Relaxed structures: P63/mmc Ti2AlN(0001) on Cm AlGa3N4(010) [wurtzite (11-20)]

15 cells of Ti2AlN(0001) on 2 of AlGa3N4(010), with [25-70] along [101]; the film is strained by +2.7% and −4.7% in the plane and +0.8% along its normal. The learned potential PET-MAD placed the film on the substrate, for up to three pairs of terminations. DFT then relaxed up to 6 Å on each side of the interface, with the rest of the substrate held and the rest of the film rigid, and the same atoms of each slab alone.

The interface (54 Al, 72 Ga, 126 N and 60 Ti atoms), relaxed in r2SCAN+rVV10:
312
Lattice="0.0009 10.2742 0 -10.9508 0 0 0 0 44.8" pbc="T T F"
N -10.074 0.645 6.998
N -4.598 0.645 6.998
N -10.047 5.853 7.04
N -4.572 5.853 7.04
N -8.195 3.216 7.106
N -2.72 3.216 7.106
N -8.239 8.364 7.054
N -2.763 8.364 7.054
Ga -8.413 5.029 7.247
Ga -2.938 5.029 7.247
Ga -9.868 2.449 7.262
Ga -4.393 2.449 7.262
Al -9.858 7.612 7.281
Al -4.383 7.612 7.281
Ga -8.393 10.172 7.25
Ga -2.918 10.172 7.25
Ga -5.501 0.002 8.566
Ga -0.025 0.002 8.566
N -7.305 0.691 8.607
N -1.829 0.691 8.607
Al -7.286 2.589 8.599
Al -1.81 2.589 8.599
N -5.515 3.203 8.617
N -0.04 3.203 8.617
Ga -5.489 5.155 8.567
Ga -0.014 5.155 8.567
N -7.301 5.781 8.608
N -1.826 5.781 8.608
Ga -7.281 7.72 8.578
Ga -1.806 7.72 8.578
N -10.914 8.324 8.631
N -5.439 8.324 8.631
Ga -8.213 0.014 10.224
Ga -2.738 0.014 10.224
N -10.051 0.633 10.187
N -4.576 0.633 10.187
Ga -10.031 2.582 10.224
Ga -4.556 2.582 10.224
N -8.167 3.173 10.205
N -2.692 3.173 10.205
Ga -8.22 5.136 10.218
Ga -2.744 5.136 10.218
N -10.042 5.814 10.192
N -4.567 5.814 10.192
Al -10.029 7.716 10.224
Al -4.553 7.716 10.224
N -8.237 8.336 10.2
N -2.762 8.336 10.2
N -7.292 0.689 11.781
N -1.817 0.689 11.781
Al -7.297 2.587 11.781
Al -1.822 2.587 11.781
N -5.51 3.205 11.781
N -0.035 3.205 11.781
Ga -10.941 5.158 11.781
Ga -5.465 5.158 11.781
N -7.299 5.774 11.781
N -1.823 5.774 11.781
Ga -7.298 7.718 11.781
Ga -1.823 7.718 11.781
N -10.909 8.312 11.781
N -5.434 8.312 11.781
Ga -5.475 10.273 11.781
Ga 0.001 10.273 11.781
Ga -8.204 0.021 13.361
Ga -2.728 0.021 13.361
N -10.037 0.637 13.361
N -4.562 0.637 13.361
Ga -10.037 2.581 13.361
Ga -4.561 2.581 13.361
N -8.172 3.175 13.361
N -2.697 3.175 13.361
Ga -8.213 5.136 13.361
Ga -2.737 5.136 13.361
N -10.03 5.827 13.361
N -4.554 5.827 13.361
Al -10.035 7.724 13.361
Al -4.559 7.724 13.361
N -8.247 8.342 13.361
N -2.772 8.342 13.361
N -7.292 0.689 14.942
N -1.817 0.689 14.942
Al -7.297 2.587 14.942
Al -1.822 2.587 14.942
N -5.51 3.205 14.942
N -0.035 3.205 14.942
Ga -10.941 5.158 14.942
Ga -5.465 5.158 14.942
N -7.299 5.774 14.942
N -1.823 5.774 14.942
Ga -7.298 7.718 14.942
Ga -1.823 7.718 14.942
N -10.909 8.312 14.942
N -5.434 8.312 14.942
Ga -5.475 10.273 14.942
Ga 0.001 10.273 14.942
Ga -8.204 0.021 16.523
Ga -2.728 0.021 16.523
N -10.037 0.637 16.523
N -4.562 0.637 16.523
Ga -10.037 2.581 16.523
Ga -4.561 2.581 16.523
N -8.172 3.175 16.523
N -2.697 3.175 16.523
Ga -8.213 5.136 16.523
Ga -2.737 5.136 16.523
N -10.03 5.827 16.523
N -4.554 5.827 16.523
Al -10.035 7.724 16.523
Al -4.559 7.724 16.523
N -8.247 8.342 16.523
N -2.772 8.342 16.523
N -7.292 0.689 18.104
N -1.817 0.689 18.104
Al -7.297 2.587 18.104
Al -1.822 2.587 18.104
N -5.51 3.205 18.104
N -0.035 3.205 18.104
Ga -10.941 5.158 18.104
Ga -5.465 5.158 18.104
N -7.299 5.774 18.104
N -1.823 5.774 18.104
Ga -7.298 7.718 18.104
Ga -1.823 7.718 18.104
N -10.909 8.312 18.104
N -5.434 8.312 18.104
Ga -5.475 10.273 18.104
Ga 0.001 10.273 18.104
Ga -8.208 0.02 19.69
Ga -2.744 0.01 19.678
N -10.041 0.636 19.672
N -4.573 0.638 19.683
Ga -10.041 2.578 19.683
Ga -4.573 2.575 19.699
N -8.182 3.19 19.663
N -2.717 3.173 19.661
Ga -2.737 5.129 19.685
Ga -8.195 5.15 19.722
N -10.008 5.825 19.669
N -4.556 5.811 19.677
Al -10.03 7.725 19.695
Al -4.559 7.715 19.665
N -8.245 8.344 19.675
N -2.772 8.334 19.665
Al -7.317 2.6 21.228
Al -1.848 2.552 21.214
Ga -10.906 5.145 21.235
N -1.777 5.759 21.245
Ga -1.807 7.7 21.229
N -5.444 8.319 21.212
Ga -0.026 10.253 21.233
Ga -5.496 0.001 21.264
N -7.312 0.699 21.278
N -1.844 0.659 21.264
N -5.527 3.19 21.303
N -0.063 3.197 21.257
Ga -5.463 5.13 21.257
Ga -7.301 7.732 21.259
N -10.914 8.302 21.284
N -7.282 5.789 21.355
N -2.76 3.156 22.749
N -8.242 3.264 22.737
N -4.429 5.796 22.725
N -10.056 0.645 22.768
N -4.589 0.638 22.843
Ga -10.084 2.575 22.847
Ga -2.608 5.093 22.845
N -10.021 5.825 22.804
Al -4.547 7.689 22.756
N -2.77 8.301 22.774
N -8.308 8.369 22.785
Ga -8.234 0.046 22.878
Ga -4.627 2.573 22.947
Al -10.086 7.724 22.93
Ga -2.757 10.244 22.869
Ga -8.185 5.23 23.016
Al -7.423 2.653 24.238
N -5.505 8.224 24.216
Al -1.916 2.504 24.257
Ga -10.923 0.071 24.376
N -1.84 0.606 24.417
Ga -10.775 5.071 24.386
Ga -4.896 5.214 24.442
Ga -1.963 7.612 24.4
Ga -7.377 7.899 24.38
N -7.372 0.751 24.489
N -0.065 3.042 24.502
Ga -5.429 10.256 24.452
N -1.756 5.615 24.552
N -10.944 8.229 24.584
N -5.583 3.28 24.653
N -7.701 5.794 24.938
Ti -5.288 8.052 26.212
Ti -9.809 1.815 26.325
Ti -1.755 1.087 26.442
Ti -3.94 3.154 26.405
Ti -1.008 3.823 26.371
Ti -8.931 4.585 26.37
Ti -3.094 5.909 26.351
Ti -0.261 6.655 26.373
Ti -7.529 10.028 26.366
Ti -6.733 2.457 26.544
Ti -6.185 5.204 26.481
Ti -10.403 9.243 26.51
Ti -8.253 7.197 26.555
Ti -2.464 8.706 26.623
Ti -4.556 0.408 26.766
N -10.244 3.396 27.522
N -10.949 0.652 27.628
N -8.066 1.33 27.562
N -2.196 2.718 27.647
N -4.388 4.767 27.586
N -1.457 5.449 27.573
N -9.536 6.104 27.621
N -6.566 6.825 27.59
N -3.65 7.499 27.61
N -8.749 8.866 27.639
N -5.091 2.043 27.715
N -7.324 4.051 27.652
N -0.752 8.193 27.654
N -5.858 9.535 27.674
N -2.879 0.004 27.783
Ti -8.574 2.926 28.747
Ti -10.738 4.975 28.739
Ti -4.898 6.378 28.743
Ti -9.257 0.199 28.778
Ti -6.39 0.883 28.831
Ti -0.502 2.257 28.78
Ti -5.606 3.643 28.819
Ti -2.702 4.326 28.754
Ti -7.813 5.66 28.826
Ti -1.954 7.024 28.799
Ti -9.993 7.713 28.815
Ti -7.073 8.405 28.798
Ti -1.197 9.798 28.84
Ti -3.398 1.611 28.867
Ti -4.163 9.066 28.866
Al -4.696 0.438 31.049
Al -1.775 1.123 31.049
Al -9.806 1.808 31.049
Al -6.886 2.493 31.049
Al -3.965 3.178 31.049
Al -1.045 3.863 31.049
Al -9.075 4.548 31.049
Al -6.155 5.233 31.049
Al -3.235 5.918 31.049
Al -0.315 6.603 31.049
Al -8.345 7.288 31.049
Al -5.425 7.973 31.049
Al -2.505 8.658 31.049
Al -10.535 9.342 31.049
Al -7.615 10.027 31.049
Ti -9.295 0.202 33.266
Ti -6.375 0.887 33.266
Ti -3.455 1.571 33.266
Ti -0.534 2.256 33.266
Ti -8.565 2.941 33.266
Ti -5.645 3.626 33.266
Ti -2.724 4.311 33.266
Ti -10.755 4.996 33.266
Ti -7.835 5.681 33.266
Ti -4.914 6.366 33.266
Ti -1.994 7.051 33.266
Ti -10.024 7.736 33.266
Ti -7.104 8.421 33.266
Ti -4.184 9.106 33.266
Ti -1.264 9.791 33.266
N -0.034 0.655 34.441
N -8.065 1.339 34.441
N -5.144 2.024 34.441
N -2.224 2.709 34.441
N -10.255 3.394 34.441
N -7.334 4.079 34.441
N -4.414 4.764 34.441
N -1.494 5.449 34.441
N -9.524 6.134 34.441
N -6.604 6.819 34.441
N -3.684 7.504 34.441
N -0.763 8.189 34.441
N -8.794 8.874 34.441
N -5.874 9.559 34.441
N -2.953 10.244 34.441
Ti -4.644 0.421 35.617
Ti -1.724 1.106 35.617
Ti -9.755 1.791 35.617
Ti -6.834 2.476 35.617
Ti -3.914 3.161 35.617
Ti -0.994 3.846 35.617
Ti -9.024 4.531 35.617
Ti -6.104 5.216 35.617
Ti -3.184 5.901 35.617
Ti -0.264 6.586 35.617
Ti -8.294 7.271 35.617
Ti -5.374 7.956 35.617
Ti -2.454 8.64 35.617
Ti -10.484 9.325 35.617
Ti -7.564 10.01 35.617
Al -9.221 0.176 37.854
Al -6.3 0.861 37.854
Al -3.38 1.546 37.854
Al -0.46 2.231 37.854
Al -8.49 2.916 37.854
Al -5.57 3.601 37.854
Al -2.65 4.286 37.854
Al -10.68 4.971 37.854
Al -7.76 5.656 37.854
Al -4.84 6.341 37.854
Al -1.92 7.026 37.854
Al -9.95 7.711 37.854
Al -7.03 8.395 37.854
Al -4.109 9.08 37.854
Al -1.189 9.765 37.854

The strained slab of P63/mmc Ti2AlN(0001) alone (30 Al, 30 N and 60 Ti atoms), relaxed in r2SCAN+rVV10:
120
Lattice="0.0009 10.2742 0 -10.9508 0 0 0 0 25.6" pbc="T T F"
Ti -4.65 0.361 7.112
Ti -1.73 1.046 7.112
Ti -9.76 1.731 7.112
Ti -6.84 2.416 7.112
Ti -3.92 3.101 7.112
Ti -1 3.786 7.112
Ti -9.03 4.471 7.112
Ti -6.11 5.155 7.112
Ti -3.189 5.84 7.112
Ti -0.269 6.525 7.112
Ti -8.3 7.21 7.112
Ti -5.379 7.895 7.112
Ti -2.459 8.58 7.112
Ti -10.49 9.265 7.112
Ti -7.569 9.95 7.112
N -0.03 0.589 8.26
N -8.06 1.274 8.26
N -5.14 1.959 8.26
N -2.22 2.644 8.26
N -10.25 3.329 8.26
N -7.33 4.013 8.26
N -4.41 4.698 8.26
N -1.49 5.383 8.26
N -9.52 6.068 8.26
N -6.6 6.753 8.26
N -3.68 7.438 8.26
N -0.759 8.123 8.26
N -8.79 8.808 8.26
N -5.87 9.493 8.26
N -2.949 10.178 8.26
Ti -9.278 0.132 9.433
Ti -6.358 0.816 9.433
Ti -3.438 1.501 9.433
Ti -0.517 2.186 9.433
Ti -8.548 2.871 9.433
Ti -5.627 3.556 9.433
Ti -2.707 4.241 9.433
Ti -10.738 4.926 9.433
Ti -7.817 5.611 9.433
Ti -4.897 6.296 9.433
Ti -1.977 6.981 9.433
Ti -10.007 7.666 9.433
Ti -7.087 8.351 9.433
Ti -4.167 9.036 9.433
Ti -1.247 9.721 9.433
Al -4.702 0.375 11.682
Al -1.781 1.06 11.682
Al -9.812 1.745 11.682
Al -6.892 2.43 11.682
Al -3.971 3.115 11.682
Al -1.051 3.8 11.682
Al -9.082 4.484 11.682
Al -6.161 5.169 11.682
Al -3.241 5.854 11.682
Al -0.321 6.539 11.682
Al -8.351 7.224 11.682
Al -5.431 7.909 11.682
Al -2.511 8.594 11.682
Al -10.541 9.279 11.682
Al -7.621 9.964 11.682
Ti -9.301 0.138 13.899
Ti -6.381 0.823 13.899
Ti -3.461 1.508 13.899
Ti -0.54 2.193 13.899
Ti -8.571 2.878 13.899
Ti -5.651 3.563 13.899
Ti -2.731 4.248 13.899
Ti -10.761 4.933 13.899
Ti -7.841 5.618 13.899
Ti -4.921 6.303 13.899
Ti -2 6.988 13.899
Ti -10.031 7.673 13.899
Ti -7.11 8.357 13.899
Ti -4.19 9.043 13.899
Ti -1.27 9.727 13.899
N -0.04 0.591 15.074
N -8.071 1.276 15.074
N -5.15 1.961 15.074
N -2.23 2.646 15.074
N -10.261 3.331 15.074
N -7.34 4.016 15.074
N -4.42 4.701 15.074
N -1.5 5.386 15.074
N -9.53 6.071 15.074
N -6.61 6.756 15.074
N -3.69 7.441 15.074
N -0.77 8.126 15.074
N -8.8 8.81 15.074
N -5.88 9.495 15.074
N -2.959 10.18 15.074
Ti -4.651 0.358 16.249
Ti -1.73 1.043 16.249
Ti -9.761 1.728 16.249
Ti -6.841 2.413 16.249
Ti -3.92 3.098 16.249
Ti -1 3.783 16.249
Ti -9.031 4.467 16.249
Ti -6.11 5.152 16.249
Ti -3.19 5.837 16.249
Ti -0.27 6.522 16.249
Ti -8.3 7.207 16.249
Ti -5.38 7.892 16.249
Ti -2.46 8.577 16.249
Ti -10.49 9.262 16.249
Ti -7.57 9.947 16.249
Al -9.227 0.113 18.487
Al -6.307 0.798 18.487
Al -3.386 1.482 18.487
Al -0.466 2.167 18.487
Al -8.497 2.852 18.487
Al -5.576 3.537 18.487
Al -2.656 4.222 18.487
Al -10.687 4.907 18.487
Al -7.766 5.592 18.487
Al -4.846 6.277 18.487
Al -1.926 6.962 18.487
Al -9.956 7.647 18.487
Al -7.036 8.332 18.487
Al -4.116 9.017 18.487
Al -1.195 9.702 18.487
